Relaxed structures: P42/mnm ZnF2(100) on R-3m CuGaO2(11-20)

4 cells of ZnF2(100) on 2 of CuGaO2(11-20), with [001] along [1-10-1]; the film is strained by +4.9% and −4.6% in the plane and −0.4% along its normal. The learned potential PET-MAD placed the film on the substrate, for up to three pairs of terminations. DFT then relaxed up to 6 Å on each side of the interface, with the rest of the substrate held and the rest of the film rigid, and the same atoms of each slab alone.

The interface (30 Cu, 64 F, 30 Ga, 60 O and 32 Zn atoms), relaxed in r2SCAN+rVV10:
216
Lattice="1.7089 5.7267 0 -10.2537 0 0 0 0 53.76" pbc="T T F"
O -5.307 1.853 6.821
O -0.18 1.853 6.821
O -8.362 3.861 6.814
O -3.235 3.861 6.814
Cu -8.543 5.72 6.949
Cu -3.417 5.72 6.949
Ga -6.836 2.856 7.016
Ga -1.709 2.856 7.016
Ga -4.273 2.861 8.188
Ga 0.854 2.861 8.188
O -7.748 1.826 8.355
O -2.621 1.826 8.355
O -5.923 3.894 8.351
O -0.796 3.894 8.351
Cu -5.983 5.723 8.43
Cu -0.856 5.723 8.43
O -5.14 1.857 9.778
O -0.013 1.857 9.778
Ga -6.835 2.862 9.832
Ga -1.709 2.862 9.832
O -8.529 3.866 9.776
O -3.402 3.866 9.776
Cu -8.54 5.725 9.79
Cu -3.413 5.725 9.79
Ga -4.272 2.864 11.241
Ga 0.855 2.864 11.241
O -7.692 1.848 11.283
O -2.565 1.848 11.283
O -5.977 3.877 11.283
O -0.85 3.877 11.283
Cu -5.979 5.725 11.281
Cu -0.852 5.725 11.281
Cu -5.127 0 12.742
Cu 0 0 12.742
O -5.127 1.851 12.742
O 0 1.851 12.742
Ga -6.836 2.863 12.742
Ga -1.709 2.863 12.742
O -8.545 3.876 12.742
O -3.418 3.876 12.742
Cu -7.69 0 14.222
Cu -2.563 0 14.222
O -7.69 1.851 14.222
O -2.563 1.851 14.222
Ga -4.272 2.863 14.222
Ga 0.854 2.863 14.222
O -5.981 3.876 14.222
O -0.854 3.876 14.222
Cu -5.127 0 15.702
Cu 0 0 15.702
O -5.127 1.851 15.702
O 0 1.851 15.702
Ga -6.836 2.863 15.702
Ga -1.709 2.863 15.702
O -8.545 3.876 15.702
O -3.418 3.876 15.702
Cu -7.69 0 17.182
Cu -2.563 0 17.182
O -7.69 1.851 17.182
O -2.563 1.851 17.182
Ga -4.272 2.863 17.182
Ga 0.854 2.863 17.182
O -5.981 3.876 17.182
O -0.854 3.876 17.182
Cu -5.127 0 18.662
Cu 0 0 18.662
O -5.127 1.851 18.662
O 0 1.851 18.662
Ga -6.836 2.863 18.662
Ga -1.709 2.863 18.662
O -8.545 3.876 18.662
O -3.418 3.876 18.662
Cu -7.69 0 20.142
Cu -2.563 0 20.142
O -7.69 1.851 20.142
O -2.563 1.851 20.142
Ga -4.272 2.863 20.142
Ga 0.854 2.863 20.142
O -5.981 3.876 20.142
O -0.854 3.876 20.142
Cu -5.127 0 21.622
Cu 0 0 21.622
O -5.127 1.851 21.622
O 0 1.851 21.622
Ga -6.836 2.863 21.622
Ga -1.709 2.863 21.622
O -8.545 3.876 21.622
O -3.418 3.876 21.622
Cu -2.561 0.004 23.09
O -7.689 1.847 23.094
O -2.569 1.853 23.088
Ga -9.396 2.86 23.111
Ga -4.279 2.871 23.108
O -5.987 3.877 23.093
O -0.849 3.881 23.083
Cu -5.985 5.725 23.092
Ga -1.708 2.871 24.533
O -3.409 3.901 24.549
Cu -5.105 0.027 24.55
O -0.011 1.847 24.569
O -5.126 1.877 24.597
Ga -6.842 2.858 24.57
O -8.547 3.857 24.593
Cu 1.701 5.714 24.554
Cu -2.533 0.028 25.941
O -2.612 1.873 26.022
O -6.015 3.876 26.046
O -0.791 3.904 26.008
Cu -6.042 5.718 25.984
O -7.699 1.833 26.051
Ga -9.395 2.812 26.132
Ga -4.286 2.959 26.11
Cu -8.495 5.648 27.164
Cu -4.991 0.085 27.323
Ga -1.731 2.936 27.343
O -0.141 1.763 27.447
O -3.305 3.988 27.415
Ga -6.873 2.844 27.516
O -5.092 1.924 27.58
O -8.532 3.812 27.619
F -1.886 0.103 28.767
F -5.949 4.161 28.753
F -7.231 1.52 28.867
F -1.27 3.268 29.097
Zn 0.606 4.12 29.404
Zn -4.527 5.484 29.429
Zn -0.42 1.277 29.486
Zn -4.946 2.513 29.529
F -4.635 0.765 30.295
F -3.729 3.794 30.328
F -8.279 5.272 30.315
F -9.283 2.398 30.36
F -7.331 0.124 31.021
F -1.802 1.624 30.968
F -6.426 2.975 30.995
F -0.795 4.53 31.103
Zn -7.875 1.885 31.823
Zn -2.265 3.377 31.801
Zn -3.174 0.481 31.862
Zn -7.02 4.721 31.859
F -9.246 0.75 32.742
F -3.708 2.22 32.692
F -8.4 3.605 32.741
F -2.851 5.055 32.747
F -1.762 0.055 33.283
F -6.459 1.465 33.251
F -0.902 2.895 33.25
F -5.61 4.326 33.26
Zn -0.403 1.189 34.175
Zn -5.103 2.621 34.175
Zn 0.451 4.053 34.175
Zn -4.248 5.484 34.175
F -4.635 0.922 35.146
F -9.335 2.354 35.146
F -3.78 3.786 35.146
F -8.48 5.217 35.146
F -7.413 0.207 35.537
F -1.858 1.639 35.537
F -6.558 3.07 35.537
F -1.004 4.502 35.537
Zn -3.179 0.472 36.508
Zn -7.879 1.904 36.508
Zn -2.325 3.336 36.508
Zn -7.024 4.767 36.508
F -9.199 0.737 37.479
F -3.645 2.168 37.479
F -8.345 3.6 37.479
F -2.79 5.032 37.479
F -1.722 0.021 37.867
F -6.422 1.453 37.867
F -0.868 2.885 37.867
F -5.567 4.316 37.867
Zn -0.403 1.189 38.839
Zn -5.103 2.621 38.839
Zn 0.451 4.053 38.839
Zn -4.248 5.484 38.839
F -4.635 0.922 39.81
F -9.335 2.354 39.81
F -3.78 3.786 39.81
F -8.48 5.217 39.81
F -7.413 0.207 40.201
F -1.858 1.639 40.201
F -6.558 3.07 40.201
F -1.004 4.502 40.201
Zn -3.179 0.472 41.172
Zn -7.879 1.904 41.172
Zn -2.325 3.336 41.172
Zn -7.024 4.767 41.172
F -9.198 0.74 42.142
F -3.644 2.172 42.142
F -8.344 3.603 42.142
F -2.789 5.035 42.142
F -1.726 0.028 42.539
F -6.425 1.459 42.539
F -0.871 2.891 42.539
F -5.571 4.323 42.539
Zn -0.399 1.189 43.504
Zn -5.099 2.621 43.504
Zn 0.455 4.053 43.504
Zn -4.244 5.484 43.504
F -4.603 0.911 44.454
F -9.303 2.342 44.454
F -3.749 3.774 44.454
F -8.448 5.206 44.454
F -7.316 0.171 44.935
F -1.762 1.603 44.935
F -6.461 3.035 44.935
F -0.907 4.466 44.935
Zn -3.211 0.48 45.851
Zn -7.91 1.912 45.851
Zn -2.357 3.343 45.851
Zn -7.056 4.775 45.851
F -8.867 0.639 46.903
F -3.313 2.071 46.903
F -8.013 3.503 46.903
F -2.459 4.934 46.903

The strained slab of P42/mnm ZnF2(100) alone (64 F and 32 Zn atoms), relaxed in r2SCAN+rVV10:
96
Lattice="1.7089 5.7267 0 -10.2537 0 0 0 0 32" pbc="T T F"
F -6.098 1.356 6.772
F -0.543 2.788 6.769
F -5.243 4.219 6.771
F 0.311 5.65 6.771
Zn -0.442 1.198 7.825
Zn -5.142 2.629 7.825
Zn 0.413 4.06 7.825
Zn -4.287 5.492 7.825
F -4.548 0.889 8.741
F -9.247 2.32 8.741
F -3.693 3.752 8.741
F -8.393 5.184 8.741
F -7.388 0.197 9.221
F -1.834 1.628 9.222
F -6.534 3.06 9.222
F -0.979 4.492 9.222
Zn -3.185 0.476 10.171
Zn -7.885 1.907 10.171
Zn -2.331 3.339 10.171
Zn -7.03 4.771 10.171
F -9.212 0.746 11.135
F -3.658 2.178 11.135
F -8.357 3.609 11.135
F -2.803 5.041 11.136
F -1.73 0.027 11.534
F -6.43 1.458 11.534
F -0.876 2.89 11.534
F -5.576 4.322 11.534
Zn -0.411 1.191 12.502
Zn -5.111 2.622 12.502
Zn 0.443 4.054 12.502
Zn -4.256 5.486 12.502
F -4.643 0.924 13.473
F -9.343 2.356 13.473
F -3.789 3.787 13.473
F -8.488 5.219 13.473
F -7.42 0.208 13.864
F -1.866 1.64 13.864
F -6.566 3.072 13.864
F -1.012 4.503 13.864
Zn -3.187 0.474 14.835
Zn -7.887 1.905 14.835
Zn -2.333 3.337 14.835
Zn -7.032 4.769 14.835
F -9.207 0.738 15.807
F -3.653 2.169 15.807
F -8.353 3.601 15.807
F -2.798 5.033 15.807
F -1.73 0.023 16.194
F -6.43 1.454 16.194
F -0.876 2.886 16.194
F -5.575 4.318 16.194
Zn -0.411 1.191 17.167
Zn -5.111 2.622 17.167
Zn 0.443 4.054 17.167
Zn -4.256 5.486 17.167
F -4.643 0.924 18.138
F -9.343 2.356 18.138
F -3.789 3.787 18.138
F -8.488 5.219 18.138
F -7.42 0.208 18.528
F -1.866 1.64 18.528
F -6.566 3.072 18.528
F -1.012 4.503 18.528
Zn -3.187 0.474 19.499
Zn -7.887 1.905 19.499
Zn -2.333 3.337 19.499
Zn -7.032 4.769 19.499
F -9.206 0.741 20.469
F -3.652 2.173 20.469
F -8.351 3.605 20.469
F -2.797 5.036 20.469
F -1.734 0.029 20.867
F -6.434 1.461 20.867
F -0.879 2.892 20.867
F -5.579 4.324 20.867
Zn -0.407 1.191 21.832
Zn -5.107 2.622 21.832
Zn 0.448 4.054 21.832
Zn -4.252 5.486 21.832
F -4.611 0.912 22.781
F -9.311 2.344 22.781
F -3.757 3.776 22.781
F -8.457 5.207 22.781
F -7.324 0.173 23.262
F -1.77 1.604 23.262
F -6.469 3.036 23.262
F -0.915 4.468 23.262
Zn -3.219 0.481 24.178
Zn -7.918 1.913 24.178
Zn -2.365 3.345 24.178
Zn -7.064 4.776 24.178
F -8.875 0.641 25.231
F -3.321 2.072 25.231
F -8.021 3.504 25.231
F -2.467 4.936 25.231
